Relaxed structures from a DFT study of an adatom of Cr on free-standing monolayer 2H-WS2

They can include metastable forms and reference structures, such as a clean host or a free molecule. Learned potentials proposed many of the starting structures, and made any amorphous part.

A slab (CrS72W36, charge +2, net moment 4 μB), relaxed in r2SCAN+rVV10:
109
Lattice="19.0199 0 0 -9.5099 16.4717 0 0 0 19" pbc="T T F"
S 0.001 1.822 7.244
S 3.171 1.83 7.207
S 6.339 1.832 7.186
S 9.511 1.832 7.176
S 12.683 1.833 7.185
S 15.851 1.83 7.207
S -1.587 4.57 7.197
S 1.587 4.57 7.197
S 4.757 4.572 7.186
S 7.926 4.575 7.176
S 11.095 4.575 7.176
S 14.264 4.573 7.186
S -3.172 7.319 7.177
S 0 7.316 7.179
S 3.172 7.318 7.177
S 6.342 7.319 7.176
S 9.51 7.319 7.176
S 12.678 7.319 7.176
S -4.758 10.066 7.178
S -1.586 10.065 7.173
S 1.586 10.065 7.172
S 4.758 10.065 7.177
S 7.928 10.065 7.186
S 11.091 10.065 7.186
S -6.345 12.812 7.197
S -3.174 12.814 7.179
S 0.001 12.813 7.172
S 3.176 12.814 7.179
S 6.346 12.812 7.197
S 9.51 12.81 7.207
S -7.932 15.56 7.244
S -4.759 15.561 7.197
S -1.585 15.559 7.177
S 1.587 15.559 7.177
S 4.761 15.561 7.197
S 7.934 15.56 7.244
W 6.349 0.002 8.748
W 9.511 0.002 8.738
W 12.673 0.002 8.748
W 7.929 2.747 8.741
W 11.093 2.747 8.741
W 3.176 5.496 8.748
W 6.345 5.491 8.741
W 9.51 5.49 8.739
W 12.676 5.491 8.742
W 15.844 5.497 8.748
W -1.586 8.237 8.738
W 1.586 8.237 8.737
W 4.757 8.235 8.738
W 7.925 8.231 8.742
W 11.094 8.231 8.742
W 14.263 8.235 8.739
W -3.169 10.98 8.738
W 0 10.982 8.734
W 3.17 10.98 8.737
W 6.338 10.972 8.748
W 12.681 10.972 8.748
W -1.584 13.726 8.738
W 1.585 13.727 8.737
W 0.001 0.001 8.813
W 3.189 0.007 8.777
W 15.833 0.008 8.777
W 4.762 2.749 8.758
W 14.259 2.749 8.758
W 1.603 2.758 8.777
W 17.419 2.758 8.777
W 0 5.495 8.753
W 9.51 10.973 8.758
W -4.752 13.724 8.753
W 4.753 13.725 8.753
W 7.923 13.705 8.777
W 11.098 13.704 8.777
S 3.192 1.842 10.335
S 6.355 1.833 10.311
S 9.511 1.83 10.303
S 12.667 1.832 10.311
S 15.83 1.842 10.335
S 0.001 1.901 10.35
S -1.596 4.605 10.32
S 1.596 4.604 10.32
S 4.765 4.586 10.311
S 7.929 4.577 10.303
S 11.092 4.577 10.303
S 14.256 4.586 10.311
S -3.173 7.33 10.304
S 0 7.332 10.305
S 3.173 7.33 10.304
S 6.34 7.319 10.303
S 9.51 7.316 10.304
S 12.679 7.32 10.304
S -4.749 10.059 10.304
S -1.583 10.067 10.298
S 1.583 10.067 10.298
S 4.749 10.059 10.304
S 7.92 10.051 10.311
S 11.099 10.051 10.312
S -6.32 12.787 10.321
S -3.16 12.806 10.305
S 0.001 12.809 10.298
S 3.161 12.806 10.304
S 6.321 12.787 10.32
S 9.51 12.786 10.335
S -4.724 15.551 10.32
S -1.575 15.554 10.304
S 1.577 15.554 10.304
S 4.726 15.551 10.32
S -7.863 15.52 10.35
S 7.865 15.52 10.35
Cr 0.001 0.001 11.828

A slab (CrS72W36, charge +2, net moment 4 μB), relaxed in r2SCAN+rVV10:
109
Lattice="19.0199 0 0 -9.5099 16.4717 0 0 0 19" pbc="T T F"
S 0 1.821 7.243
S 3.17 1.829 7.205
S 6.338 1.832 7.184
S 9.51 1.832 7.174
S 12.683 1.832 7.184
S 15.85 1.829 7.205
S -1.587 4.568 7.196
S 1.587 4.568 7.195
S 4.756 4.571 7.184
S 7.925 4.575 7.174
S 11.095 4.575 7.174
S 14.264 4.572 7.184
S -3.172 7.317 7.176
S 0 7.313 7.177
S 3.171 7.317 7.175
S 6.342 7.319 7.174
S 9.51 7.32 7.174
S 12.678 7.319 7.175
S -4.758 10.065 7.176
S -1.587 10.064 7.17
S 1.586 10.064 7.17
S 4.757 10.065 7.175
S 7.928 10.066 7.184
S 11.091 10.066 7.185
S -6.347 12.812 7.196
S -3.176 12.814 7.177
S -0.001 12.812 7.17
S 3.175 12.813 7.177
S 6.346 12.811 7.195
S 9.51 12.811 7.205
S -7.933 15.56 7.243
S -4.759 15.561 7.195
S -1.586 15.558 7.175
S 1.586 15.558 7.175
S 4.759 15.561 7.196
S 7.934 15.56 7.243
W 6.348 0.003 8.746
W 9.509 0.001 8.736
W 12.672 0.001 8.746
W 7.929 2.747 8.739
W 11.092 2.748 8.739
W 3.177 5.495 8.746
W 6.344 5.492 8.739
W 9.509 5.489 8.737
W 12.677 5.491 8.74
W 15.843 5.496 8.747
W -1.585 8.235 8.735
W 1.585 8.236 8.735
W 4.756 8.233 8.736
W 7.926 8.231 8.739
W 11.094 8.232 8.74
W 14.262 8.234 8.737
W -3.17 10.98 8.736
W -0.001 10.98 8.731
W 3.169 10.978 8.735
W 6.338 10.972 8.746
W 12.682 10.972 8.747
W -1.583 13.726 8.735
W 1.583 13.726 8.735
W 0 0.001 8.812
W 3.19 0.007 8.776
W 15.831 0.008 8.776
W 4.761 2.748 8.756
W 14.258 2.748 8.757
W 1.603 2.758 8.775
W 17.419 2.756 8.776
W 0 5.492 8.752
W 9.509 10.973 8.757
W -4.753 13.724 8.752
W 4.751 13.724 8.751
W 7.923 13.704 8.775
W 11.098 13.706 8.777
S 3.191 1.841 10.333
S 6.355 1.833 10.309
S 9.51 1.83 10.301
S 12.666 1.832 10.309
S 15.828 1.841 10.334
S 0.001 1.901 10.35
S -1.596 4.603 10.319
S 1.596 4.603 10.319
S 4.765 4.586 10.309
S 7.928 4.577 10.301
S 11.091 4.577 10.301
S 14.255 4.586 10.31
S -3.172 7.329 10.302
S 0 7.331 10.302
S 3.172 7.329 10.301
S 6.34 7.32 10.301
S 9.51 7.316 10.301
S 12.679 7.32 10.301
S -4.748 10.059 10.302
S -1.583 10.066 10.295
S 1.583 10.066 10.295
S 4.748 10.058 10.301
S 7.92 10.051 10.309
S 11.099 10.051 10.31
S -6.32 12.786 10.319
S -3.161 12.805 10.302
S 0 12.808 10.295
S 3.16 12.805 10.302
S 6.32 12.786 10.318
S 9.51 12.786 10.334
S 7.866 15.521 10.348
S -4.724 15.552 10.319
S -1.576 15.553 10.301
S 1.576 15.553 10.301
S 4.724 15.551 10.318
S -7.863 15.521 10.35
Cr 0.003 0.003 11.83

A slab (CrS72W36, net moment 6 μB), relaxed in r2SCAN+rVV10:
109
Lattice="19.0199 0 0 -9.5099 16.4717 0 0 0 19" pbc="T T F"
S 0 1.818 7.128
S 3.169 1.828 7.111
S 6.339 1.831 7.099
S 9.511 1.83 7.095
S 12.682 1.831 7.1
S 15.853 1.829 7.111
S -1.586 4.567 7.108
S 1.586 4.567 7.107
S 4.755 4.573 7.1
S 7.925 4.575 7.095
S 11.095 4.575 7.096
S 14.265 4.573 7.1
S -3.17 7.319 7.098
S 0 7.316 7.099
S 3.17 7.318 7.098
S 6.34 7.32 7.096
S 9.51 7.32 7.096
S 12.679 7.32 7.096
S -4.757 10.067 7.098
S -1.586 10.066 7.096
S 1.586 10.065 7.096
S 4.757 10.066 7.098
S 7.927 10.066 7.1
S 11.093 10.066 7.1
S -6.347 12.814 7.108
S -3.174 12.813 7.099
S 0.001 12.812 7.096
S 3.175 12.814 7.099
S 6.348 12.814 7.108
S 9.51 12.812 7.112
S -7.935 15.561 7.128
S -4.761 15.56 7.107
S -1.586 15.557 7.097
S 1.588 15.557 7.097
S 4.763 15.561 7.108
S 7.935 15.562 7.128
W 0 -0.001 8.699
W 3.172 0.003 8.678
W 6.343 0.002 8.663
W 9.511 0 8.659
W 12.678 0.002 8.664
W 15.849 0.004 8.678
W 1.59 2.744 8.678
W 4.76 2.747 8.666
W 7.927 2.745 8.659
W 11.094 2.746 8.659
W 14.261 2.748 8.666
W 17.431 2.745 8.678
W 0 5.488 8.667
W 3.173 5.491 8.664
W 6.341 5.49 8.659
W 9.51 5.49 8.658
W 12.679 5.491 8.66
W 15.847 5.492 8.664
W -4.756 8.235 8.659
W -1.585 8.235 8.66
W 1.585 8.235 8.66
W 4.755 8.235 8.659
W 7.925 8.233 8.66
W 11.094 8.234 8.66
W -3.171 10.981 8.66
W 0 10.981 8.658
W 3.17 10.981 8.66
W 6.341 10.977 8.664
W 9.51 10.974 8.667
W 12.679 10.977 8.664
W -4.757 13.727 8.667
W -1.585 13.726 8.659
W 1.586 13.727 8.659
W 4.757 13.727 8.667
W 7.928 13.723 8.679
W 11.092 13.722 8.678
S 3.182 1.836 10.242
S 6.346 1.832 10.226
S 9.511 1.83 10.222
S 12.675 1.833 10.227
S 15.839 1.837 10.243
S -1.589 4.586 10.233
S 1.59 4.585 10.233
S 4.761 4.578 10.226
S 7.927 4.575 10.221
S 11.093 4.576 10.222
S 14.259 4.579 10.227
S -3.171 7.323 10.224
S 0 7.323 10.224
S 3.171 7.323 10.223
S 6.34 7.319 10.223
S 9.51 7.318 10.222
S 12.679 7.32 10.223
S -4.753 10.064 10.224
S -1.584 10.066 10.221
S 1.584 10.066 10.221
S 4.753 10.063 10.223
S 7.924 10.058 10.227
S 11.095 10.059 10.227
S -6.333 12.801 10.233
S -3.168 12.81 10.224
S 0.001 12.81 10.221
S 3.168 12.81 10.224
S 6.333 12.802 10.233
S 9.51 12.798 10.243
S -4.743 15.555 10.233
S -1.582 15.556 10.223
S 1.583 15.556 10.223
S 4.745 15.555 10.233
S 0.001 1.863 10.275
S -7.896 15.539 10.275
S 7.897 15.54 10.276
Cr 0.001 -0.001 11.905

A slab (CrS72W36, net moment 6 μB), relaxed in r2SCAN+rVV10:
109
Lattice="19.0199 0 0 -9.5099 16.4717 0 0 0 19" pbc="T T F"
S -0.006 1.827 7.04
S 3.171 1.832 7.022
S 6.341 1.829 7.019
S 9.51 1.829 7.02
S 12.681 1.832 7.024
S 15.857 1.827 7.042
S -1.585 4.567 7.036
S 1.587 4.575 7.023
S 4.756 4.576 7.02
S 7.926 4.575 7.019
S 11.095 4.576 7.021
S 14.264 4.575 7.025
S -3.169 7.316 7.027
S -0.001 7.316 7.026
S 3.17 7.322 7.02
S 6.34 7.321 7.018
S 9.51 7.32 7.019
S 12.681 7.321 7.021
S -4.754 10.066 7.022
S -1.585 10.064 7.023
S 1.585 10.066 7.022
S 4.754 10.066 7.02
S 7.925 10.064 7.02
S 11.096 10.065 7.02
S -6.343 12.814 7.025
S -3.17 12.812 7.022
S 0.002 12.812 7.023
S 3.174 12.815 7.026
S 6.342 12.81 7.022
S 9.509 12.809 7.022
S -7.932 15.561 7.034
S -4.759 15.558 7.025
S -1.584 15.556 7.022
S 1.591 15.559 7.026
S 4.764 15.561 7.036
S 7.926 15.563 7.039
W 0 0 8.608
W 3.169 0.004 8.59
W 6.341 0.001 8.584
W 9.51 0 8.585
W 12.682 0.004 8.592
W 15.852 0 8.609
W -1.584 2.744 8.61
W 1.592 2.749 8.582
W 4.76 2.746 8.583
W 7.925 2.745 8.582
W 11.092 2.746 8.585
W 14.259 2.749 8.584
W 0.004 5.487 8.592
W 3.173 5.493 8.584
W 6.342 5.491 8.581
W 9.509 5.491 8.582
W 12.677 5.493 8.585
W 15.847 5.487 8.593
W -4.756 8.236 8.586
W -1.585 8.235 8.588
W 1.586 8.236 8.585
W 4.756 8.236 8.582
W 7.925 8.234 8.582
W 11.095 8.235 8.583
W -6.34 10.98 8.585
W -3.17 10.981 8.585
W 0.001 10.981 8.585
W 3.171 10.981 8.585
W 6.34 10.977 8.583
W 9.511 10.976 8.583
W -4.755 13.726 8.586
W -1.584 13.726 8.585
W 1.587 13.727 8.587
W 4.76 13.725 8.591
W 7.926 13.719 8.582
W 11.091 13.725 8.591
S 6.342 1.831 10.147
S 9.508 1.831 10.147
S 4.759 4.577 10.145
S 7.925 4.576 10.145
S 11.092 4.577 10.146
S 0.002 7.322 10.15
S 3.172 7.322 10.147
S 6.341 7.32 10.145
S 9.509 7.32 10.146
S 12.678 7.322 10.148
S -4.755 10.066 10.148
S -1.585 10.067 10.149
S 1.586 10.066 10.147
S 4.755 10.064 10.147
S 7.925 10.062 10.145
S 11.095 10.064 10.147
S -6.34 12.809 10.149
S -3.169 12.811 10.148
S 0 12.811 10.148
S 3.171 12.809 10.149
S -4.753 15.557 10.148
S -1.585 15.557 10.147
S 1.584 15.558 10.15
S 0.005 1.832 10.185
S 3.178 1.836 10.151
S 12.673 1.836 10.153
S 15.848 1.832 10.186
S -1.584 4.585 10.164
S 1.594 4.579 10.152
S 14.257 4.579 10.153
S -3.171 7.322 10.151
S 6.342 12.802 10.151
S 9.509 12.802 10.151
S -7.916 15.552 10.163
S 4.749 15.552 10.163
S 7.926 15.551 10.184
Cr 17.439 0.901 11.982

A slab (CrS72W36, charge +1, net moment 5 μB), relaxed in r2SCAN+rVV10:
109
Lattice="19.0199 0 0 -9.5099 16.4717 0 0 0 19" pbc="T T F"
S 0.001 1.822 7.226
S 3.172 1.83 7.195
S 6.339 1.831 7.18
S 9.511 1.831 7.173
S 12.683 1.832 7.18
S 15.85 1.831 7.195
S -1.586 4.57 7.188
S 1.587 4.57 7.188
S 4.756 4.572 7.18
S 7.925 4.575 7.173
S 11.095 4.575 7.173
S 14.264 4.573 7.18
S -3.171 7.319 7.174
S 0 7.316 7.176
S 3.171 7.318 7.174
S 6.341 7.319 7.173
S 9.51 7.319 7.173
S 12.678 7.32 7.173
S -4.758 10.066 7.174
S -1.586 10.066 7.17
S 1.586 10.065 7.17
S 4.757 10.065 7.174
S 7.927 10.065 7.18
S 11.092 10.065 7.181
S -6.345 12.812 7.189
S -3.174 12.814 7.176
S 0.001 12.813 7.17
S 3.175 12.814 7.176
S 6.346 12.812 7.188
S 9.51 12.809 7.195
S -7.931 15.559 7.226
S -4.758 15.56 7.188
S -1.585 15.558 7.174
S 1.587 15.559 7.173
S 4.76 15.561 7.188
S 7.933 15.56 7.226
W 6.346 0.001 8.744
W 9.511 0.001 8.736
W 12.676 0.002 8.743
W 7.928 2.746 8.738
W 11.094 2.747 8.738
W -3.174 5.495 8.743
W 0 5.492 8.748
W 3.174 5.494 8.744
W 6.343 5.49 8.738
W 9.51 5.489 8.736
W 12.677 5.491 8.738
W -1.586 8.236 8.735
W 1.586 8.236 8.735
W 4.756 8.234 8.736
W 7.925 8.232 8.739
W 11.094 8.232 8.739
W 14.263 8.235 8.736
W -3.17 10.98 8.736
W 0 10.981 8.732
W 3.17 10.98 8.735
W 6.339 10.975 8.744
W 12.681 10.975 8.744
W -4.754 13.725 8.748
W -1.584 13.726 8.735
W 1.585 13.727 8.735
W 4.755 13.726 8.748
W 0.001 -0.001 8.789
W 3.186 0.008 8.766
W 15.836 0.009 8.766
W 4.762 2.748 8.752
W 14.26 2.749 8.751
W 1.601 2.754 8.765
W 17.421 2.754 8.766
W 9.51 10.973 8.752
W 7.925 13.708 8.766
W 11.095 13.708 8.766
S 3.188 1.839 10.326
S 6.352 1.832 10.308
S 9.511 1.83 10.3
S 12.67 1.832 10.307
S 15.834 1.84 10.326
S 0.001 1.892 10.347
S -1.593 4.596 10.315
S 1.594 4.596 10.315
S 4.763 4.583 10.308
S 7.928 4.576 10.301
S 11.093 4.576 10.301
S 14.258 4.584 10.307
S -3.172 7.327 10.301
S 0 7.328 10.302
S 3.172 7.327 10.301
S 6.34 7.319 10.301
S 9.51 7.316 10.301
S 12.68 7.32 10.301
S -4.75 10.061 10.301
S -1.583 10.067 10.297
S 1.584 10.067 10.297
S 4.75 10.061 10.301
S 7.921 10.054 10.308
S 11.098 10.054 10.308
S -6.326 12.793 10.315
S -3.163 12.808 10.302
S 0.001 12.81 10.297
S 3.164 12.808 10.302
S 6.327 12.793 10.315
S 9.51 12.791 10.326
S -7.872 15.525 10.347
S 7.872 15.525 10.346
S -4.732 15.553 10.315
S -1.577 15.554 10.301
S 1.58 15.555 10.301
S 4.734 15.554 10.315
Cr 0 0 11.83

A slab (CrS72W36, charge +1, net moment 5 μB), relaxed in r2SCAN+rVV10:
109
Lattice="19.0199 0 0 -9.5099 16.4717 0 0 0 19" pbc="T T F"
S 0.006 1.833 7.148
S 3.173 1.833 7.126
S 6.342 1.83 7.119
S 9.51 1.831 7.119
S 12.679 1.834 7.126
S 15.847 1.833 7.148
S -1.585 4.572 7.133
S 1.589 4.576 7.126
S 4.757 4.576 7.12
S 7.925 4.576 7.117
S 11.094 4.576 7.12
S 14.262 4.576 7.127
S -3.17 7.318 7.124
S 0 7.318 7.124
S 3.171 7.321 7.12
S 6.34 7.32 7.117
S 9.509 7.32 7.118
S 12.679 7.321 7.12
S -4.755 10.065 7.12
S -1.584 10.065 7.12
S 1.586 10.066 7.12
S 4.755 10.065 7.119
S 7.925 10.063 7.12
S 11.095 10.064 7.119
S -6.342 12.811 7.123
S -3.17 12.811 7.119
S 0.002 12.812 7.119
S 3.174 12.813 7.123
S 6.342 12.808 7.125
S 9.51 12.806 7.126
S -7.927 15.557 7.131
S -4.756 15.558 7.123
S -1.584 15.557 7.119
S 1.589 15.559 7.123
S 4.76 15.559 7.132
S 7.927 15.551 7.147
W 3.173 0.001 8.691
W 6.342 0.001 8.683
W 9.51 0.001 8.683
W 12.679 0.002 8.691
W 4.762 2.747 8.685
W 7.926 2.746 8.681
W 11.09 2.747 8.686
W -1.583 2.755 8.702
W 1.606 2.756 8.696
W 14.247 2.757 8.697
W -3.172 5.492 8.692
W 0.003 5.492 8.692
W 3.175 5.495 8.686
W 6.342 5.491 8.682
W 9.508 5.491 8.682
W 12.675 5.494 8.687
W -4.757 8.236 8.684
W -1.585 8.236 8.685
W 1.587 8.237 8.684
W 4.757 8.235 8.682
W 7.925 8.233 8.682
W 11.093 8.234 8.682
W -6.34 10.979 8.683
W -3.17 10.981 8.682
W 0.001 10.981 8.682
W 3.171 10.98 8.683
W 6.339 10.975 8.685
W 9.511 10.974 8.686
W -7.924 13.723 8.691
W -4.754 13.725 8.684
W -1.584 13.727 8.682
W 1.586 13.727 8.684
W 4.757 13.724 8.691
W 7.926 13.704 8.695
W -9.5 16.466 8.701
W 6.334 16.467 8.701
S 6.346 1.83 10.247
S 9.506 1.83 10.247
S 4.762 4.579 10.248
S 7.925 4.576 10.245
S 11.089 4.578 10.248
S -3.172 7.326 10.25
S 0.002 7.326 10.249
S 3.173 7.325 10.247
S 6.341 7.32 10.245
S 9.509 7.319 10.246
S 12.677 7.325 10.248
S -4.754 10.066 10.246
S -1.584 10.068 10.246
S 1.585 10.067 10.246
S 4.753 10.062 10.247
S 7.925 10.058 10.248
S 11.097 10.06 10.247
S -6.335 12.806 10.249
S -3.168 12.811 10.245
S 0 12.811 10.246
S 3.167 12.808 10.249
S -4.749 15.555 10.248
S -1.584 15.556 10.245
S 1.581 15.556 10.249
S 0.023 1.842 10.268
S 3.189 1.832 10.254
S 12.664 1.832 10.255
S 15.831 1.842 10.269
S -1.584 4.589 10.259
S 1.596 4.589 10.255
S 14.254 4.59 10.255
S 6.335 12.795 10.254
S 9.518 12.794 10.254
S -7.912 15.549 10.259
S 7.926 15.531 10.268
S 4.746 15.55 10.258
Cr 17.44 0.907 11.883

A slab (CrS72W36, charge +1, net moment 5 μB), relaxed in HSE06:
109
Lattice="18.9535 0 0 -9.4768 16.4142 0 0 0 19" pbc="T T F"
S 3.162 1.824 7.129
S 6.318 1.825 7.12
S 9.478 1.825 7.116
S 12.637 1.826 7.121
S 15.793 1.825 7.13
S -1.582 4.557 7.125
S 1.582 4.557 7.125
S 4.74 4.558 7.12
S 7.898 4.559 7.115
S 11.056 4.559 7.116
S 14.214 4.559 7.12
S -3.16 7.295 7.116
S 0 7.292 7.118
S 3.159 7.295 7.116
S 6.319 7.294 7.115
S 9.476 7.294 7.115
S 12.634 7.295 7.115
S -4.74 10.031 7.116
S -1.58 10.031 7.115
S 1.58 10.031 7.115
S 4.739 10.031 7.116
S 7.898 10.03 7.12
S 11.054 10.03 7.12
S -6.321 12.766 7.126
S -3.161 12.769 7.119
S 0 12.768 7.115
S 3.162 12.769 7.119
S 6.321 12.766 7.126
S 9.477 12.764 7.13
S -4.739 15.505 7.127
S -1.579 15.503 7.117
S 1.581 15.504 7.117
S 4.741 15.506 7.127
S 0 1.819 7.153
S -7.901 15.504 7.154
S 7.901 15.504 7.153
W 0 -0.001 8.708
W 3.172 0.008 8.695
W 6.323 0.001 8.68
W 9.478 0.001 8.675
W 12.632 0.002 8.68
W 15.783 0.008 8.695
W 1.594 2.743 8.694
W 4.744 2.738 8.685
W 7.9 2.737 8.676
W 11.055 2.737 8.676
W 14.211 2.739 8.685
W 17.362 2.744 8.694
W -3.162 5.475 8.679
W 0 5.472 8.682
W 3.163 5.475 8.679
W 6.32 5.472 8.675
W 9.477 5.471 8.674
W 12.633 5.473 8.676
W -4.74 8.207 8.674
W -1.58 8.208 8.674
W 1.58 8.208 8.674
W 4.739 8.206 8.674
W 7.897 8.204 8.676
W 11.055 8.204 8.676
W -3.159 10.942 8.675
W 0 10.943 8.673
W 3.159 10.942 8.675
W 6.316 10.938 8.679
W 9.476 10.936 8.685
W 12.636 10.938 8.679
W -4.738 13.678 8.683
W -1.578 13.679 8.675
W 1.579 13.679 8.675
W 4.738 13.678 8.683
W 7.898 13.663 8.694
W 11.056 13.662 8.694
S 6.327 1.825 10.239
S 9.477 1.824 10.235
S 12.628 1.826 10.239
S -1.586 4.576 10.243
S 1.587 4.576 10.243
S 4.744 4.566 10.238
S 7.9 4.56 10.234
S 11.054 4.561 10.235
S 14.209 4.567 10.239
S -3.161 7.3 10.234
S 0 7.3 10.235
S 3.16 7.3 10.234
S 6.318 7.294 10.234
S 9.476 7.292 10.234
S 12.635 7.295 10.234
S -4.735 10.027 10.235
S -1.579 10.032 10.232
S 1.578 10.031 10.232
S 4.734 10.027 10.234
S 7.893 10.021 10.239
S 11.058 10.022 10.238
S -6.307 12.751 10.244
S -3.154 12.764 10.235
S 0 12.765 10.233
S 3.155 12.764 10.236
S 6.308 12.752 10.244
S -4.72 15.5 10.244
S -1.574 15.501 10.235
S 1.575 15.501 10.235
S 4.722 15.5 10.244
S 3.174 1.833 10.251
S 15.781 1.833 10.251
S 0.001 1.87 10.26
S 9.477 12.749 10.25
S -7.858 15.479 10.261
S 7.858 15.478 10.261
Cr 0.002 0.003 11.885

A slab (CrS72W36, charge +1, net moment 5 μB), relaxed in HSE06:
109
Lattice="18.9535 0 0 -9.4768 16.4142 0 0 0 19" pbc="T T F"
S 6.319 1.825 7.049
S 9.477 1.825 7.05
S 7.898 4.56 7.049
S 6.319 7.295 7.049
S 9.476 7.294 7.049
S -4.739 10.03 7.049
S -1.579 10.03 7.048
S 1.581 10.031 7.049
S -3.159 12.767 7.048
S 0.002 12.767 7.048
S -1.579 15.503 7.048
S 0.007 1.827 7.069
S 3.161 1.827 7.056
S 12.636 1.828 7.057
S 15.79 1.828 7.07
S -1.579 4.559 7.057
S 1.584 4.559 7.056
S 4.74 4.56 7.051
S 11.056 4.56 7.052
S 14.211 4.559 7.057
S -3.16 7.293 7.051
S 0.001 7.293 7.051
S 3.16 7.295 7.05
S 12.634 7.295 7.05
S 4.739 10.03 7.05
S 7.897 10.029 7.052
S 11.055 10.029 7.05
S -6.319 12.766 7.051
S 3.162 12.768 7.052
S 6.322 12.764 7.057
S 9.475 12.763 7.057
S -7.897 15.501 7.056
S -4.739 15.504 7.051
S 1.582 15.504 7.051
S 4.74 15.502 7.057
S 7.899 15.495 7.069
W 3.162 0.001 8.614
W 6.32 0.001 8.608
W 9.476 0.001 8.608
W 12.635 0.001 8.615
W -1.578 2.744 8.618
W 1.595 2.744 8.622
W 4.744 2.737 8.612
W 7.898 2.737 8.608
W 11.052 2.737 8.613
W 14.202 2.744 8.623
W -3.161 5.473 8.615
W 0.002 5.473 8.614
W 3.163 5.474 8.612
W 6.32 5.472 8.609
W 9.476 5.472 8.609
W 12.632 5.475 8.613
W -4.74 8.207 8.609
W -1.579 8.207 8.608
W 1.581 8.208 8.609
W 4.74 8.207 8.609
W 7.897 8.205 8.61
W 11.055 8.206 8.609
W -6.318 10.941 8.609
W -3.159 10.943 8.606
W 0.001 10.943 8.606
W 3.159 10.942 8.609
W 6.317 10.938 8.613
W 9.478 10.937 8.613
W -7.896 13.675 8.614
W -4.738 13.678 8.608
W -1.579 13.679 8.606
W 1.58 13.679 8.608
W 4.739 13.677 8.615
W 7.899 13.662 8.622
W -9.469 16.41 8.617
W 6.313 16.41 8.618
S 0.011 1.828 10.179
S 3.174 1.824 10.174
S 6.323 1.823 10.168
S 9.473 1.823 10.169
S 12.622 1.824 10.175
S 15.788 1.829 10.18
S -1.579 4.571 10.174
S 1.588 4.572 10.174
S 4.744 4.562 10.17
S 7.898 4.56 10.168
S 11.052 4.562 10.17
S 14.208 4.573 10.175
S -3.16 7.3 10.169
S 0.001 7.3 10.168
S 3.161 7.299 10.168
S 6.319 7.295 10.168
S 9.476 7.294 10.168
S 12.634 7.299 10.169
S -4.737 10.031 10.166
S -1.579 10.032 10.165
S 1.579 10.032 10.166
S 4.736 10.028 10.169
S 7.897 10.025 10.171
S 11.059 10.027 10.169
S -6.313 12.762 10.169
S -3.157 12.766 10.165
S 0 12.766 10.166
S 3.156 12.764 10.169
S 6.312 12.754 10.175
S 9.485 12.753 10.175
S -7.887 15.496 10.174
S -4.733 15.501 10.168
S -1.579 15.501 10.166
S 1.575 15.501 10.169
S 4.73 15.497 10.174
S 7.899 15.492 10.18
Cr 17.378 0.91 11.952

A slab (CrS72W36, net moment 6 μB), relaxed in HSE06:
109
Lattice="18.9535 0 0 -9.4768 16.4142 0 0 0 19" pbc="T T F"
S 0 1.816 7.031
S 3.158 1.823 7.023
S 6.317 1.825 7.015
S 9.477 1.824 7.012
S 12.636 1.825 7.015
S 15.795 1.823 7.023
S -1.58 4.552 7.021
S 1.581 4.552 7.021
S 4.739 4.558 7.015
S 7.898 4.56 7.012
S 11.056 4.559 7.012
S 14.214 4.558 7.015
S -3.159 7.293 7.014
S 0 7.291 7.015
S 3.159 7.293 7.014
S 6.318 7.295 7.012
S 9.477 7.295 7.012
S 12.636 7.295 7.012
S -4.74 10.032 7.014
S -1.58 10.03 7.013
S 1.58 10.03 7.013
S 4.74 10.032 7.014
S 7.899 10.031 7.015
S 11.055 10.031 7.015
S -6.324 12.769 7.021
S -3.162 12.769 7.015
S 0 12.767 7.013
S 3.163 12.769 7.015
S 6.325 12.769 7.021
S 9.477 12.768 7.023
S -7.904 15.506 7.032
S -4.744 15.507 7.021
S -1.581 15.503 7.014
S 1.581 15.503 7.014
S 4.744 15.507 7.021
S 7.904 15.506 7.031
W 0 0 8.596
W 3.158 0.005 8.584
W 6.32 0.002 8.575
W 9.477 0 8.571
W 12.634 0.002 8.575
W 15.796 0.005 8.584
W 1.583 2.732 8.584
W 4.743 2.738 8.576
W 7.899 2.736 8.571
W 11.055 2.736 8.571
W 14.211 2.738 8.576
W 17.37 2.732 8.584
W 0 5.469 8.577
W 3.162 5.472 8.575
W 6.319 5.472 8.571
W 9.477 5.471 8.57
W 12.634 5.472 8.571
W 15.792 5.471 8.575
W -4.738 8.207 8.571
W -1.579 8.206 8.571
W 1.58 8.206 8.571
W 4.739 8.207 8.571
W 7.898 8.206 8.571
W 11.057 8.205 8.571
W -3.159 10.943 8.571
W 0 10.943 8.57
W 3.16 10.943 8.571
W 6.319 10.94 8.575
W 9.477 10.938 8.576
W 12.635 10.94 8.575
W -4.74 13.68 8.577
W -1.58 13.679 8.571
W 1.58 13.679 8.571
W 4.741 13.679 8.577
W 7.902 13.677 8.584
W 11.052 13.677 8.584
S 3.169 1.829 10.145
S 6.323 1.826 10.133
S 9.477 1.824 10.13
S 12.631 1.826 10.133
S 15.785 1.829 10.145
S -1.582 4.565 10.137
S 1.583 4.565 10.136
S 4.743 4.562 10.133
S 7.899 4.56 10.129
S 11.055 4.56 10.129
S 14.211 4.562 10.133
S -3.159 7.297 10.13
S 0 7.296 10.13
S 3.16 7.297 10.13
S 6.318 7.295 10.13
S 9.477 7.293 10.129
S 12.636 7.295 10.13
S -4.737 10.029 10.13
S -1.579 10.031 10.129
S 1.579 10.031 10.129
S 4.737 10.029 10.13
S 7.898 10.025 10.133
S 11.057 10.025 10.133
S -6.314 12.761 10.137
S -3.157 12.766 10.131
S 0 12.766 10.129
S 3.158 12.766 10.131
S 6.315 12.761 10.137
S 9.477 12.755 10.145
S -4.731 15.502 10.137
S -1.578 15.502 10.13
S 1.578 15.502 10.13
S 4.732 15.502 10.137
S 0 1.838 10.168
S -7.884 15.495 10.168
S 7.885 15.495 10.169
Cr 0.001 -0.001 11.988
